Relaxed structures: Fm-3m Al(111) on P63/mmc Be(0001)

16 cells of Al(111) on 25 of Be(0001), with [1-10] along [11-20]; the film is strained by +0.5% and +0.5% in the plane and −0.2% along its normal. The learned potential PET-MAD placed the film on the substrate, for up to three pairs of terminations. DFT then relaxed up to 6 Å on each side of the interface, with the rest of the substrate held and the rest of the film rigid, and the same atoms of each slab alone.

The interface (Al96Be150), relaxed in r2SCAN+rVV10:
246
Lattice="11.3071 0 0 -5.6535 9.7922 0 0 0 35.84" pbc="T T F"
Be -0.001 1.306 6.637
Be 2.261 1.306 6.637
Be 4.522 1.306 6.637
Be 6.783 1.306 6.637
Be 9.045 1.306 6.637
Be -1.132 3.265 6.637
Be 1.13 3.265 6.637
Be 3.391 3.265 6.637
Be 5.653 3.265 6.637
Be 7.914 3.265 6.637
Be -2.262 5.223 6.637
Be -0.001 5.223 6.637
Be 2.261 5.223 6.637
Be 4.522 5.223 6.637
Be 6.783 5.223 6.637
Be -3.393 7.182 6.637
Be -1.132 7.182 6.637
Be 1.13 7.182 6.637
Be 3.391 7.182 6.637
Be 5.653 7.182 6.637
Be -4.524 9.14 6.637
Be -2.262 9.14 6.637
Be -0.001 9.14 6.637
Be 2.261 9.14 6.637
Be 4.522 9.14 6.637
Be 1.131 0.656 8.467
Be 3.392 0.656 8.467
Be 5.654 0.656 8.467
Be 7.915 0.656 8.467
Be 10.176 0.656 8.467
Be 0 2.614 8.467
Be 2.262 2.614 8.467
Be 4.523 2.614 8.467
Be 6.784 2.614 8.467
Be 9.046 2.614 8.467
Be -1.131 4.573 8.467
Be 1.131 4.573 8.467
Be 3.392 4.573 8.467
Be 5.654 4.573 8.467
Be 7.915 4.573 8.467
Be -2.261 6.531 8.467
Be 0 6.531 8.467
Be 2.261 6.531 8.467
Be 4.523 6.531 8.467
Be 6.784 6.531 8.467
Be -3.392 8.49 8.467
Be -1.131 8.49 8.467
Be 1.131 8.49 8.467
Be 3.392 8.49 8.467
Be 5.654 8.49 8.467
Be 0.003 1.307 10.252
Be 2.264 1.307 10.252
Be 4.526 1.307 10.252
Be 6.787 1.307 10.252
Be 9.049 1.307 10.252
Be -1.128 3.266 10.252
Be 1.134 3.266 10.252
Be 3.395 3.266 10.252
Be 5.656 3.266 10.252
Be 7.918 3.266 10.252
Be -2.259 5.224 10.252
Be 0.003 5.224 10.252
Be 2.264 5.224 10.252
Be 4.526 5.224 10.252
Be 6.787 5.224 10.252
Be -3.389 7.183 10.252
Be -1.128 7.183 10.252
Be 1.134 7.183 10.252
Be 3.395 7.183 10.252
Be 5.656 7.183 10.252
Be -4.52 9.141 10.252
Be -2.259 9.141 10.252
Be 0.003 9.141 10.252
Be 2.264 9.141 10.252
Be 4.526 9.141 10.252
Be 1.131 0.664 12.042
Be 3.394 0.67 12.037
Be 5.655 0.665 12.044
Be -1.125 4.569 12.043
Be 7.908 4.568 12.045
Be -2.261 6.526 12.022
Be 0.011 6.526 12.037
Be 6.774 6.524 12.038
Be -3.395 8.492 12.021
Be -1.125 8.493 12.021
Be 1.137 8.488 12.042
Be 5.647 8.487 12.043
Be 7.915 0.658 12.057
Be 10.175 0.658 12.058
Be 0.003 2.618 12.054
Be 2.265 2.624 12.058
Be 4.521 2.624 12.06
Be 6.779 2.618 12.056
Be 9.044 2.615 12.058
Be 1.138 4.572 12.058
Be 3.392 4.574 12.067
Be 5.645 4.571 12.06
Be 2.267 6.526 12.058
Be 4.517 6.525 12.058
Be 3.391 8.486 12.054
Be -0.007 1.316 13.848
Be 2.261 1.327 13.835
Be 4.533 1.327 13.836
Be -1.129 3.256 13.849
Be -2.26 5.2 13.797
Be 0.011 5.213 13.835
Be 6.775 5.21 13.837
Be -3.405 7.172 13.767
Be -1.113 7.175 13.767
Be 1.149 7.182 13.835
Be 5.639 7.177 13.836
Be 2.273 9.149 13.848
Be 4.515 9.147 13.848
Be -4.541 9.154 13.793
Be -2.256 9.161 13.766
Be 0.024 9.156 13.796
Be 6.796 1.317 13.851
Be 9.046 1.31 13.865
Be 1.136 3.269 13.872
Be 3.396 3.275 13.886
Be 5.654 3.269 13.873
Be 7.915 3.256 13.851
Be 2.269 5.223 13.887
Be 4.52 5.221 13.887
Be 3.394 7.181 13.873
Be -2.262 6.575 15.461
Be -3.36 8.474 15.455
Be -1.167 8.472 15.459
Be 1.169 0.601 15.606
Be 3.388 0.577 15.581
Be 5.609 0.598 15.622
Be -1.159 4.639 15.616
Be 7.944 4.643 15.624
Be -0.07 6.574 15.579
Be 6.852 6.578 15.584
Be 1.06 8.485 15.614
Be 5.722 8.488 15.607
Be 7.889 0.64 15.709
Be 10.206 0.64 15.7
Be -0.003 2.612 15.683
Be 2.255 2.554 15.72
Be 4.519 2.554 15.726
Be 6.786 2.614 15.696
Be 9.048 2.647 15.71
Be 1.074 4.604 15.722
Be 5.705 4.608 15.727
Be 2.207 6.568 15.723
Be 4.572 6.57 15.722
Be 3.394 8.497 15.683
Be 3.386 4.577 15.787
Al -2.256 6.116 17.776
Al -3.737 8.685 17.773
Al -0.771 8.688 17.775
Al 0.54 1.342 17.858
Al 6.262 1.339 17.863
Al 9.052 1.303 17.892
Al 3.404 1.386 17.852
Al -0.828 3.706 17.86
Al 7.626 3.701 17.864
Al 2.002 3.764 17.901
Al 4.799 3.759 17.901
Al 0.637 6.16 17.853
Al 3.396 6.178 17.902
Al 6.156 6.152 17.854
Al 2.031 8.656 17.859
Al 4.762 8.654 17.858
Al -2.249 7.827 20.049
Al 1.984 0.48 20.115
Al 4.819 0.477 20.118
Al -0.843 5.381 20.114
Al 7.65 5.381 20.119
Al 0.572 7.832 20.114
Al 6.23 7.835 20.116
Al 7.644 0.485 20.158
Al 10.464 0.487 20.155
Al 0.563 2.93 20.158
Al 3.398 2.928 20.171
Al 6.238 2.927 20.164
Al 9.056 2.93 20.159
Al 1.979 5.386 20.167
Al 4.817 5.386 20.172
Al 3.398 7.841 20.158
Al -0.822 2.106 22.448
Al 2.005 2.106 22.448
Al 4.832 2.106 22.448
Al 7.659 2.106 22.448
Al -2.235 4.554 22.448
Al 0.592 4.554 22.448
Al 3.419 4.554 22.448
Al 6.245 4.554 22.448
Al -3.648 7.003 22.448
Al -0.822 7.003 22.448
Al 2.005 7.003 22.448
Al 4.832 7.003 22.448
Al -5.062 9.45 22.448
Al -2.235 9.45 22.448
Al 0.592 9.45 22.448
Al 3.419 9.45 22.448
Al 0.592 1.29 24.739
Al 3.419 1.29 24.739
Al 6.245 1.29 24.739
Al 9.072 1.29 24.739
Al -0.821 3.738 24.739
Al 2.005 3.738 24.739
Al 4.832 3.738 24.739
Al 7.659 3.738 24.739
Al -2.235 6.186 24.739
Al 0.592 6.186 24.739
Al 3.419 6.186 24.739
Al 6.245 6.186 24.739
Al -3.648 8.634 24.739
Al -0.822 8.634 24.739
Al 2.005 8.634 24.739
Al 4.832 8.634 24.739
Al 2.007 0.47 27.027
Al 4.833 0.47 27.027
Al 7.66 0.47 27.027
Al 10.487 0.47 27.027
Al 0.593 2.918 27.027
Al 3.42 2.918 27.027
Al 6.247 2.918 27.027
Al 9.074 2.918 27.027
Al -0.82 5.367 27.027
Al 2.007 5.367 27.027
Al 4.833 5.367 27.027
Al 7.66 5.367 27.027
Al -2.233 7.814 27.027
Al 0.593 7.814 27.027
Al 3.42 7.814 27.027
Al 6.247 7.814 27.027
Al -0.823 2.098 29.338
Al 2.003 2.098 29.338
Al 4.83 2.098 29.338
Al 7.657 2.098 29.338
Al -2.237 4.546 29.338
Al 0.59 4.546 29.338
Al 3.417 4.546 29.338
Al 6.243 4.546 29.338
Al -3.65 6.994 29.338
Al -0.823 6.994 29.338
Al 2.003 6.994 29.338
Al 4.83 6.994 29.338
Al -5.064 9.442 29.338
Al -2.237 9.442 29.338
Al 0.59 9.442 29.338
Al 3.417 9.442 29.338

The strained slab of Fm-3m Al(111) alone (Al96), relaxed in r2SCAN+rVV10:
96
Lattice="11.3071 0 0 -5.6535 9.7922 0 0 0 25.6" pbc="T T F"
Al 0.58 1.302 7.055
Al 3.406 1.302 7.055
Al 6.233 1.302 7.055
Al 9.06 1.302 7.055
Al -0.834 3.75 7.055
Al 1.993 3.75 7.055
Al 4.82 3.75 7.055
Al 7.647 3.75 7.055
Al -2.247 6.198 7.055
Al 0.58 6.198 7.055
Al 3.406 6.198 7.055
Al 6.233 6.198 7.055
Al -3.66 8.646 7.055
Al -0.834 8.646 7.055
Al 1.993 8.646 7.055
Al 4.82 8.646 7.055
Al 1.994 0.483 9.367
Al 4.821 0.483 9.367
Al 7.648 0.483 9.367
Al 10.475 0.483 9.367
Al 0.581 2.931 9.367
Al 3.408 2.931 9.367
Al 6.234 2.931 9.367
Al 9.061 2.931 9.367
Al -0.832 5.38 9.367
Al 1.994 5.38 9.367
Al 4.821 5.38 9.367
Al 7.648 5.38 9.367
Al -2.246 7.827 9.367
Al 0.581 7.827 9.367
Al 3.408 7.827 9.367
Al 6.234 7.827 9.367
Al -0.835 2.116 11.655
Al 1.991 2.116 11.655
Al 4.818 2.116 11.655
Al 7.645 2.116 11.655
Al -2.249 4.564 11.655
Al 0.578 4.564 11.655
Al 3.405 4.564 11.655
Al 6.232 4.564 11.655
Al -3.662 7.012 11.655
Al -0.835 7.012 11.655
Al 1.991 7.012 11.655
Al 4.818 7.012 11.655
Al -5.075 9.46 11.655
Al -2.249 9.46 11.655
Al 0.578 9.46 11.655
Al 3.405 9.46 11.655
Al 0.578 1.3 13.946
Al 3.405 1.3 13.946
Al 6.232 1.3 13.946
Al 9.058 1.3 13.946
Al -0.835 3.748 13.946
Al 1.991 3.748 13.946
Al 4.818 3.748 13.946
Al 7.645 3.748 13.946
Al -2.249 6.196 13.946
Al 0.578 6.196 13.946
Al 3.405 6.196 13.946
Al 6.232 6.196 13.946
Al -3.662 8.644 13.946
Al -0.835 8.644 13.946
Al 1.991 8.644 13.946
Al 4.818 8.644 13.946
Al 1.993 0.48 16.233
Al 4.82 0.48 16.233
Al 7.646 0.48 16.233
Al 10.473 0.48 16.233
Al 0.58 2.928 16.233
Al 3.406 2.928 16.233
Al 6.233 2.928 16.233
Al 9.06 2.928 16.233
Al -0.834 5.376 16.233
Al 1.993 5.376 16.233
Al 4.82 5.376 16.233
Al 7.646 5.376 16.233
Al -2.247 7.824 16.233
Al 0.58 7.824 16.233
Al 3.406 7.824 16.233
Al 6.233 7.824 16.233
Al -0.837 2.107 18.545
Al 1.99 2.107 18.545
Al 4.816 2.107 18.545
Al 7.643 2.107 18.545
Al -2.251 4.555 18.545
Al 0.576 4.555 18.545
Al 3.403 4.555 18.545
Al 6.23 4.555 18.545
Al -3.664 7.003 18.545
Al -0.837 7.003 18.545
Al 1.99 7.003 18.545
Al 4.816 7.003 18.545
Al -5.077 9.451 18.545
Al -2.251 9.451 18.545
Al 0.576 9.451 18.545
Al 3.403 9.451 18.545
